Relaxed surfaces of TaW2V2Si10 (C2)

Miller indices refer to the conventional cell with roughly a = 40.0 Å, b = 4.6 Å, c = 6.5 Å, beta = 90.0°. A slab's termination, or an adsorbate's site, needn't be the most stable one. Unless it was free, the lattice is the bulk crystal's, which may come from another functional.

A (11-1) slab with H added as an adsorbate (HSi90Ta9V18W18), relaxed in r2SCAN with the first 68 atoms held:
136
Lattice="7.9251 0 0 -1.3581 20.1078 0 0 0 26.1393" pbc="T T F"
Si 0.977 12.777 6.407
Si 4.16 4.71 6.463
Si 6.427 6.792 6.471
Si 0.955 7.67 6.686
V 1.116 10.254 6.711
Si 2.937 19.617 6.663
W 4.287 2.139 6.843
Si 6.676 1.712 6.851
V 6.571 4.215 6.915
Si 1.065 4.716 6.97
Si 2.871 16.981 7.129
Si 5.227 18.639 7.139
V 1.055 2.218 7.359
Ta 2.81 14.344 7.395
Si -0.448 19.686 7.439
Si 2.851 11.65 7.532
Si 5.281 13.577 7.56
V 5.272 16.219 7.648
Si -0.314 17.013 7.727
Si 2.829 8.908 7.767
Si 5.292 10.875 7.887
W 2.728 6.253 8.117
Si -0.335 11.662 8.142
W -0.262 14.353 8.132
Si 2.824 3.622 8.293
W 5.255 8.321 8.309
Si -0.282 9.068 8.309
Si 5.196 5.68 8.439
Si 2.75 0.887 8.491
Ta -0.238 6.341 8.729
Si 5.259 3.171 8.82
V 1.457 18.445 8.775
Ta 5.262 0.374 8.922
Si 7.63 3.699 9.035
Si 1.51 15.911 8.996
Si 7.712 1.045 9.144
Si 3.847 17.712 9.222
Si 1.423 13.001 9.389
Si 3.898 15.214 9.491
W 6.261 18.513 9.532
V 1.467 10.465 9.615
W 3.88 12.442 9.712
Si 1.493 7.898 9.793
Si 6.26 15.891 9.783
Si 6.327 13.074 9.938
Si 3.883 9.807 9.963
Si 1.473 5.101 10.138
Si 3.875 7.186 10.198
V 6.288 10.515 10.199
W 1.468 2.488 10.373
V 3.868 4.514 10.48
Si 6.258 7.952 10.497
Si 0.135 19.916 10.547
Si 3.92 1.84 10.725
Si 6.289 5.106 10.689
Si 0.11 17.284 10.878
Si 2.511 19.312 10.934
V 6.31 2.538 10.969
Ta 0.106 14.62 11.09
V 2.523 16.643 11.234
Si 0.123 11.915 11.29
Si 4.934 20.029 11.278
Si 2.55 13.967 11.467
Si 4.944 17.343 11.466
Si 0.073 9.354 11.594
Si 2.539 11.346 11.707
W 4.965 14.684 11.739
W 0.087 6.647 11.83
W 2.536 8.676 11.97
Si 4.962 12.018 12.021
Si 0.113 3.995 12.091
Si 4.998 9.406 12.176
Si 2.507 5.925 12.261
Si 0.077 1.326 12.351
Si 2.529 3.424 12.537
Ta 4.948 6.709 12.511
V -1.229 18.785 12.567
Ta 2.553 0.693 12.718
Si 4.903 4.076 12.758
Si 6.732 16.205 12.827
Si 4.986 1.411 12.914
Si 1.153 18.05 12.991
Si 6.709 13.428 13.2
W 3.578 18.858 13.204
V 6.729 10.824 13.308
Si 1.162 15.556 13.266
Si 6.723 8.258 13.533
W 1.218 12.786 13.476
Si 3.55 16.236 13.484
Si 3.623 13.47 13.696
Si 1.189 10.131 13.756
Si 6.693 5.453 13.938
V 3.594 10.893 13.944
Si 1.163 7.519 13.955
W 6.69 2.835 14.053
Si 6.726 0.186 14.235
V 1.126 4.832 14.233
Si 3.478 8.372 14.298
Si 1.188 2.165 14.544
Si 3.548 5.439 14.556
Si 5.357 17.654 14.618
Si -0.208 19.678 14.629
V 3.587 2.896 14.783
Si 5.367 12.276 14.947
Ta 5.366 14.968 14.868
V -0.209 16.981 14.946
Si 3.593 0.291 15.089
Si 5.303 9.664 15.338
Si 2.245 17.733 15.301
W 5.261 7.047 15.455
Si -0.052 14.269 15.502
W 2.29 15.12 15.462
W -0.186 9.04 15.618
Si -0.163 11.659 15.551
Si 2.265 12.339 15.761
Si 5.411 4.395 15.87
Si -0.247 6.478 16.048
Si 5.312 1.696 16.09
Si 2.205 9.735 16.088
V 4.086 19.169 16.145
Ta 2.225 7.073 16.219
Ta 7.716 0.887 16.439
Si 7.686 3.521 16.359
Si 2.098 4.416 16.504
Si 4.136 16.675 16.519
Si 2.302 1.694 16.694
V 4.064 11.173 16.838
Si 6.382 18.387 16.828
W 0.779 19.213 16.78
Si 3.868 13.731 16.916
W 6.272 13.111 17.079
Si 6.504 15.723 17.114
Si 4.101 8.655 17.206
Si 0.931 16.651 17.181
Si 6.43 10.562 17.32
H -0.347 13.024 18.234

A (11-1) slab with S added as an adsorbate (SSi90Ta9V18W18), relaxed in r2SCAN with the first 68 atoms held:
136
Lattice="7.9251 0 0 -1.3581 20.1078 0 0 0 26.1393" pbc="T T F"
Si 6.415 10.585 6.315
Si 4.085 8.639 6.451
Si 0.942 16.642 6.474
W 6.215 13.141 6.639
Si 6.513 15.733 6.556
Si 3.841 13.717 6.684
V 4.049 11.16 6.819
Si 6.378 18.403 6.816
Si 2.306 1.693 6.948
W 0.783 19.212 6.859
Si 4.122 16.673 7.126
Ta 7.715 0.908 7.199
Si 2.157 4.404 7.166
Si -0.219 3.553 7.308
Ta 2.221 7.064 7.447
Si 5.304 1.699 7.549
V 4.076 19.166 7.493
Si -0.253 6.455 7.615
Si 2.199 9.731 7.58
Si 5.411 4.406 7.808
Si 2.236 12.362 7.87
W -0.178 9.033 8.038
Si -0.146 11.65 8.07
W 5.262 7.04 8.203
Si -0.055 14.262 8.194
W 2.294 15.114 8.197
Si 5.313 9.651 8.292
Si 2.241 17.729 8.354
Si 3.59 0.292 8.555
Si 5.378 12.255 8.705
V -0.211 16.978 8.699
Ta 5.35 14.952 8.773
V 3.591 2.898 8.877
Si 5.351 17.643 9.018
Si -0.213 19.683 9.002
Si 1.193 2.17 9.098
Si 3.556 5.443 9.125
Si 6.718 0.179 9.392
V 1.134 4.834 9.411
Si 3.483 8.368 9.357
W 6.691 2.834 9.588
Si 1.169 7.531 9.699
V 3.593 10.889 9.686
Si 6.703 5.45 9.763
Si 1.188 10.156 9.938
Si 3.632 13.423 9.963
Si 6.723 8.248 10.108
W 1.194 12.815 10.182
Si 3.559 16.232 10.18
V 6.715 10.812 10.304
Si 1.182 15.576 10.41
W 3.57 18.844 10.421
Si 6.67 13.385 10.496
Si 4.991 1.405 10.719
Si 1.131 18.077 10.659
Si 6.729 16.219 10.814
Ta 2.536 0.698 10.926
Si 4.919 4.05 10.915
Si 2.539 3.432 11.133
V -1.241 18.79 11.062
Ta 4.955 6.71 11.172
Si 0.062 1.309 11.268
Si 2.508 5.931 11.41
Si 0.118 3.986 11.548
Si 4.999 9.406 11.456
Si 4.954 11.98 11.628
W 2.533 8.687 11.689
W 0.087 6.647 11.809
Si 2.53 11.335 11.943
W 4.961 14.682 11.891
Si 0.079 9.36 12.05
Si 2.556 13.953 12.188
Si 4.931 17.34 12.163
Si 0.111 11.938 12.364
V 2.503 16.635 12.419
Si 4.927 20.03 12.367
Ta 0.118 14.62 12.554
V 6.306 2.534 12.667
Si 2.519 19.288 12.744
Si 0.12 17.287 12.776
Si 3.925 1.816 12.933
Si 6.283 5.114 12.952
V 3.864 4.515 13.141
Si 6.258 7.981 13.127
Si 0.159 19.936 13.134
W 1.47 2.471 13.272
V 6.276 10.521 13.396
Si 1.502 5.109 13.511
Si 3.868 7.208 13.467
Si 3.878 9.799 13.745
Si 6.313 13.076 13.782
Si 6.262 15.893 13.85
Si 1.511 7.981 13.921
W 3.881 12.44 13.938
V 1.476 10.485 14.048
W 6.264 18.517 14.104
Si 3.904 15.214 14.153
Si 1.427 13.015 14.261
Si 3.857 17.713 14.431
Si 7.714 1.04 14.521
Si 7.622 3.73 14.588
Ta 5.279 0.341 14.708
Si 1.519 15.92 14.659
Si 5.261 3.132 14.849
Ta -0.238 6.373 14.862
V 1.464 18.454 14.894
Si 2.777 0.915 15.114
Si 5.21 5.683 15.165
Si 2.83 3.659 15.316
W 5.263 8.322 15.339
Si -0.291 9.091 15.34
Si -0.322 11.675 15.513
W -0.261 14.363 15.524
W 2.726 6.26 15.551
Si 5.312 10.877 15.75
Si 2.853 8.913 15.94
Si -0.311 17.019 15.918
V 5.284 16.227 15.992
Si 2.86 11.667 16.127
Si 5.277 13.593 16.117
Si -0.429 19.664 16.202
Ta 2.812 14.355 16.259
V 1.111 2.23 16.404
Si 2.893 16.98 16.53
Si 5.304 18.655 16.534
Si 6.638 1.73 16.734
V 6.583 4.218 16.721
Si 0.999 4.814 16.675
W 4.185 2.177 16.911
V 1.118 10.272 16.938
Si 0.938 7.668 16.958
Si 3.055 19.583 17.004
Si 4.24 4.791 17.165
Si 6.48 6.783 17.162
Si 0.981 12.788 17.256
S 2.303 2.169 18.307

A (11-1) slab with S added as an adsorbate (SSi90Ta9V18W18), relaxed in r2SCAN with the first 68 atoms held:
136
Lattice="7.9251 0 0 -1.3581 20.1078 0 0 0 26.1393" pbc="T T F"
Si 6.415 10.585 6.315
Si 4.085 8.639 6.451
Si 0.942 16.642 6.474
W 6.215 13.141 6.639
Si 6.513 15.733 6.556
Si 3.841 13.717 6.684
V 4.049 11.16 6.819
Si 6.378 18.403 6.816
Si 2.306 1.693 6.948
W 0.783 19.212 6.859
Si 4.122 16.673 7.126
Ta 7.715 0.908 7.199
Si 2.157 4.404 7.166
Si -0.219 3.553 7.308
Ta 2.221 7.064 7.447
Si 5.304 1.699 7.549
V 4.076 19.166 7.493
Si -0.253 6.455 7.615
Si 2.199 9.731 7.58
Si 5.411 4.406 7.808
Si 2.236 12.362 7.87
W -0.178 9.033 8.038
Si -0.146 11.65 8.07
W 5.262 7.04 8.203
Si -0.055 14.262 8.194
W 2.294 15.114 8.197
Si 5.313 9.651 8.292
Si 2.241 17.729 8.354
Si 3.59 0.292 8.555
Si 5.378 12.255 8.705
V -0.211 16.978 8.699
Ta 5.35 14.952 8.773
V 3.591 2.898 8.877
Si 5.351 17.643 9.018
Si -0.213 19.683 9.002
Si 1.193 2.17 9.098
Si 3.556 5.443 9.125
Si 6.718 0.179 9.392
V 1.134 4.834 9.411
Si 3.483 8.368 9.357
W 6.691 2.834 9.588
Si 1.169 7.531 9.699
V 3.593 10.889 9.686
Si 6.703 5.45 9.763
Si 1.188 10.156 9.938
Si 3.632 13.423 9.963
Si 6.723 8.248 10.108
W 1.194 12.815 10.182
Si 3.559 16.232 10.18
V 6.715 10.812 10.304
Si 1.182 15.576 10.41
W 3.57 18.844 10.421
Si 6.67 13.385 10.496
Si 4.991 1.405 10.719
Si 1.131 18.077 10.659
Si 6.729 16.219 10.814
Ta 2.536 0.698 10.926
Si 4.919 4.05 10.915
Si 2.539 3.432 11.133
V -1.241 18.79 11.062
Ta 4.955 6.71 11.172
Si 0.062 1.309 11.268
Si 2.508 5.931 11.41
Si 0.118 3.986 11.548
Si 4.999 9.406 11.456
Si 4.954 11.98 11.628
W 2.533 8.687 11.689
W 0.087 6.647 11.809
Si 2.527 11.332 11.937
W 4.96 14.686 11.911
Si 0.077 9.356 12.047
Si 2.552 13.952 12.189
Si 4.935 17.336 12.168
Si 0.108 11.937 12.357
V 2.502 16.64 12.431
Si 4.932 20.028 12.381
Ta 0.116 14.623 12.563
V 6.315 2.525 12.672
Si 2.513 19.315 12.74
Si 0.109 17.283 12.777
Si 3.93 1.807 12.941
Si 6.29 5.127 12.964
V 3.867 4.53 13.134
Si 6.262 7.975 13.132
Si 0.156 19.94 13.133
W 1.483 2.474 13.253
V 6.281 10.517 13.396
Si 1.506 5.11 13.51
Si 3.87 7.217 13.464
Si 3.876 9.799 13.737
Si 6.304 13.076 13.766
Si 1.5 7.973 13.912
W 3.873 12.427 13.928
Si 6.25 15.883 13.899
V 1.468 10.474 14.033
W 6.264 18.517 14.136
Si 1.416 12.994 14.24
Si 3.89 15.211 14.193
Si 3.853 17.702 14.421
Si 7.721 1.05 14.503
Si 7.647 3.703 14.593
Si 1.518 15.884 14.647
Ta 5.278 0.357 14.757
Si 5.271 3.181 14.807
V 1.413 18.425 14.812
Ta -0.225 6.349 14.907
Si 2.803 0.912 15.161
Si 5.203 5.693 15.184
Si 2.835 3.651 15.334
W 5.265 8.33 15.335
Si -0.286 9.08 15.345
W 2.733 6.274 15.535
Si -0.315 11.646 15.479
W -0.257 14.329 15.531
Si 5.297 10.877 15.752
Si 2.847 8.921 15.922
Si -0.302 16.978 15.93
Si 2.853 11.667 16.135
Si 5.284 13.463 16.067
V 5.21 16.3 16.067
Si -0.317 19.721 16.188
V 1.077 2.219 16.276
Ta 2.827 14.307 16.292
Si 2.966 17.776 16.647
Si 5.441 18.699 16.606
V 6.582 4.238 16.723
Si 1.077 4.716 16.67
Si 6.706 1.727 16.792
W 4.323 2.222 16.807
V 1.111 10.259 16.946
Si 0.959 7.677 16.961
Si 4.171 4.772 17.171
Si 6.433 6.8 17.163
Si 0.926 12.766 17.24
Si 3.585 19.966 17.422
S 3.541 16.023 17.852
